Relaxed structures: Li2CdSTe

Biaxial strain was applied to Li2CdSTe in the (0001) plane. Positive strain is tensile. Indices refer to the conventional cell of the ordered crystal (P3m1). The atoms and the rest of the lattice relaxed, so that the only stress is the imposed one.

Li2CdSTe (P3m1), relaxed in HSE06 (VASP):
{"group": "P3m1", "cell": {"a": 4.302, "c": 6.98}, "sites": [["Cd", "1a", 0, 0, 0.7206], ["Li", "1b", "1/3", "2/3", 0.0298], ["Li", "1c", "2/3", "1/3", 0.2605], ["S", "1a", 0, 0, 0.0814], ["Te", "1b", "1/3", "2/3", 0.5346]]}

Li2CdSTe (P3m1), relaxed in WC (GPAW):
{"group": "P3m1", "cell": {"a": 4.278, "c": 6.854}, "sites": [["Cd", "1a", 0, 0, 0.7246], ["Li", "1b", "1/3", "2/3", 0.0152], ["Li", "1c", "2/3", "1/3", 0.2586], ["S", "1a", 0, 0, 0.0895], ["Te", "1b", "1/3", "2/3", 0.539]]}

Li2CdSTe (P3m1), +1.5% biaxial strain in the (0001) plane, relaxed in HSE06 (VASP):
{"group": "P3m1", "cell": {"a": 4.367, "c": 6.907}, "sites": [["Cd", "1a", 0, 0, 0.7181], ["Li", "1b", "1/3", "2/3", 0.0317], ["Li", "1c", "2/3", "1/3", 0.2565], ["S", "1a", 0, 0, 0.083], ["Te", "1b", "1/3", "2/3", 0.5376]]}

Li2CdSTe (P3m1), +1.5% biaxial strain in the (0001) plane, relaxed in PBEsol (Quantum ESPRESSO):
{"group": "P3m1", "cell": {"a": 4.335, "c": 6.792}, "sites": [["Cd", "1a", 0, 0, 0.7217], ["Li", "1b", "1/3", "2/3", 0.0207], ["Li", "1c", "2/3", "1/3", 0.2575], ["S", "1a", 0, 0, 0.0899], ["Te", "1b", "1/3", "2/3", 0.5372]]}

Li2CdSTe (P3m1), +1.5% biaxial strain in the (0001) plane, relaxed in r2SCAN (VASP):
{"group": "P3m1", "cell": {"a": 4.371, "c": 6.925}, "sites": [["Cd", "1a", 0, 0, 0.7211], ["Li", "1b", "1/3", "2/3", 0.0198], ["Li", "1c", "2/3", "1/3", 0.2588], ["S", "1a", 0, 0, 0.0854], ["Te", "1b", "1/3", "2/3", 0.5419]]}

Li2CdSTe (P3m1), +1.5% biaxial strain in the (0001) plane, relaxed in WC (GPAW):
{"group": "P3m1", "cell": {"a": 4.343, "c": 6.776}, "sites": [["Cd", "1a", 0, 0, 0.7212], ["Li", "1b", "1/3", "2/3", 0.0174], ["Li", "1c", "2/3", "1/3", 0.2577], ["S", "1a", 0, 0, 0.0903], ["Te", "1b", "1/3", "2/3", 0.5403]]}

Li2CdSTe (P3m1), +3% biaxial strain in the (0001) plane, relaxed in HSE06 (VASP):
{"group": "P3m1", "cell": {"a": 4.432, "c": 6.832}, "sites": [["Cd", "1a", 0, 0, 0.7162], ["Li", "1b", "1/3", "2/3", 0.0304], ["Li", "1c", "2/3", "1/3", 0.2537], ["S", "1a", 0, 0, 0.0852], ["Te", "1b", "1/3", "2/3", 0.5414]]}

Li2CdSTe (P3m1), +3% biaxial strain in the (0001) plane, relaxed in PBEsol (Quantum ESPRESSO):
{"group": "P3m1", "cell": {"a": 4.399, "c": 6.714}, "sites": [["Cd", "1a", 0, 0, 0.7183], ["Li", "1b", "1/3", "2/3", 0.0229], ["Li", "1c", "2/3", "1/3", 0.2565], ["S", "1a", 0, 0, 0.0907], ["Te", "1b", "1/3", "2/3", 0.5385]]}

Li2CdSTe (P3m1), +3% biaxial strain in the (0001) plane, relaxed in r2SCAN (VASP):
{"group": "P3m1", "cell": {"a": 4.436, "c": 6.856}, "sites": [["Cd", "1a", 0, 0, 0.718], ["Li", "1b", "1/3", "2/3", 0.0214], ["Li", "1c", "2/3", "1/3", 0.2579], ["S", "1a", 0, 0, 0.086], ["Te", "1b", "1/3", "2/3", 0.5437]]}

Li2CdSTe (P3m1), +3% biaxial strain in the (0001) plane, relaxed in WC (GPAW):
{"group": "P3m1", "cell": {"a": 4.407, "c": 6.694}, "sites": [["Cd", "1a", 0, 0, 0.7173], ["Li", "1b", "1/3", "2/3", 0.0208], ["Li", "1c", "2/3", "1/3", 0.2574], ["S", "1a", 0, 0, 0.0907], ["Te", "1b", "1/3", "2/3", 0.5407]]}

Li2CdSTe (P3m1), +4.5% biaxial strain in the (0001) plane, relaxed in HSE06 (VASP):
{"group": "P3m1", "cell": {"a": 4.496, "c": 6.753}, "sites": [["Cd", "1a", 0, 0, 0.7127], ["Li", "1b", "1/3", "2/3", 0.0329], ["Li", "1c", "2/3", "1/3", 0.2534], ["S", "1a", 0, 0, 0.0857], ["Te", "1b", "1/3", "2/3", 0.5422]]}

Li2CdSTe (P3m1), +4.5% biaxial strain in the (0001) plane, relaxed in PBEsol (Quantum ESPRESSO):
{"group": "P3m1", "cell": {"a": 4.463, "c": 6.633}, "sites": [["Cd", "1a", 0, 0, 0.7147], ["Li", "1b", "1/3", "2/3", 0.0256], ["Li", "1c", "2/3", "1/3", 0.2555], ["S", "1a", 0, 0, 0.0915], ["Te", "1b", "1/3", "2/3", 0.5396]]}

Li2CdSTe (P3m1), +4.5% biaxial strain in the (0001) plane, relaxed in r2SCAN (VASP):
{"group": "P3m1", "cell": {"a": 4.5, "c": 6.8}, "sites": [["Cd", "1a", 0, 0, 0.7188], ["Li", "1b", "1/3", "2/3", 0.0151], ["Li", "1c", "2/3", "1/3", 0.2509], ["S", "1a", 0, 0, 0.0904], ["Te", "1b", "1/3", "2/3", 0.5518]]}

Li2CdSTe (P3m1), +4.5% biaxial strain in the (0001) plane, relaxed in WC (GPAW):
{"group": "P3m1", "cell": {"a": 4.471, "c": 6.612}, "sites": [["Cd", "1a", 0, 0, 0.7139], ["Li", "1b", "1/3", "2/3", 0.0236], ["Li", "1c", "2/3", "1/3", 0.2559], ["S", "1a", 0, 0, 0.0917], ["Te", "1b", "1/3", "2/3", 0.5419]]}

Li2CdSTe (P3m1), +4.5% biaxial strain in the (0001) plane, other dimensions held, relaxed in HSE06 (VASP):
{"group": "P3m1", "cell": {"a": 4.496, "c": 6.976}, "sites": [["Cd", "1a", 0, 0, 0.7211], ["Li", "1b", "1/3", "2/3", 0.0151], ["Li", "1c", "2/3", "1/3", 0.2482], ["S", "1a", 0, 0, 0.0858], ["Te", "1b", "1/3", "2/3", 0.5567]]}

Li2CdSTe (P3m1), +4.5% biaxial strain in the (0001) plane, other dimensions held, relaxed in PBEsol (Quantum ESPRESSO):
{"group": "P3m1", "cell": {"a": 4.463, "c": 6.869}, "sites": [["Cd", "1a", 0, 0, 0.7206], ["Li", "1b", "1/3", "2/3", 0.0164], ["Li", "1c", "2/3", "1/3", 0.2524], ["S", "1a", 0, 0, 0.0881], ["Te", "1b", "1/3", "2/3", 0.5494]]}

Li2CdSTe (P3m1), +4.5% biaxial strain in the (0001) plane, other dimensions held, relaxed in r2SCAN (VASP):
{"group": "P3m1", "cell": {"a": 4.5, "c": 7.0}, "sites": [["Cd", "1a", 0, 0, 0.7228], ["Li", "1b", "1/3", "2/3", 0.0099], ["Li", "1c", "2/3", "1/3", 0.2487], ["S", "1a", 0, 0, 0.0868], ["Te", "1b", "1/3", "2/3", 0.5586]]}

Li2CdSTe (P3m1), +4.5% biaxial strain in the (0001) plane, other dimensions held, relaxed in WC (GPAW):
{"group": "P3m1", "cell": {"a": 4.471, "c": 6.854}, "sites": [["Cd", "1a", 0, 0, 0.7199], ["Li", "1b", "1/3", "2/3", 0.0148], ["Li", "1c", "2/3", "1/3", 0.2528], ["S", "1a", 0, 0, 0.088], ["Te", "1b", "1/3", "2/3", 0.5514]]}
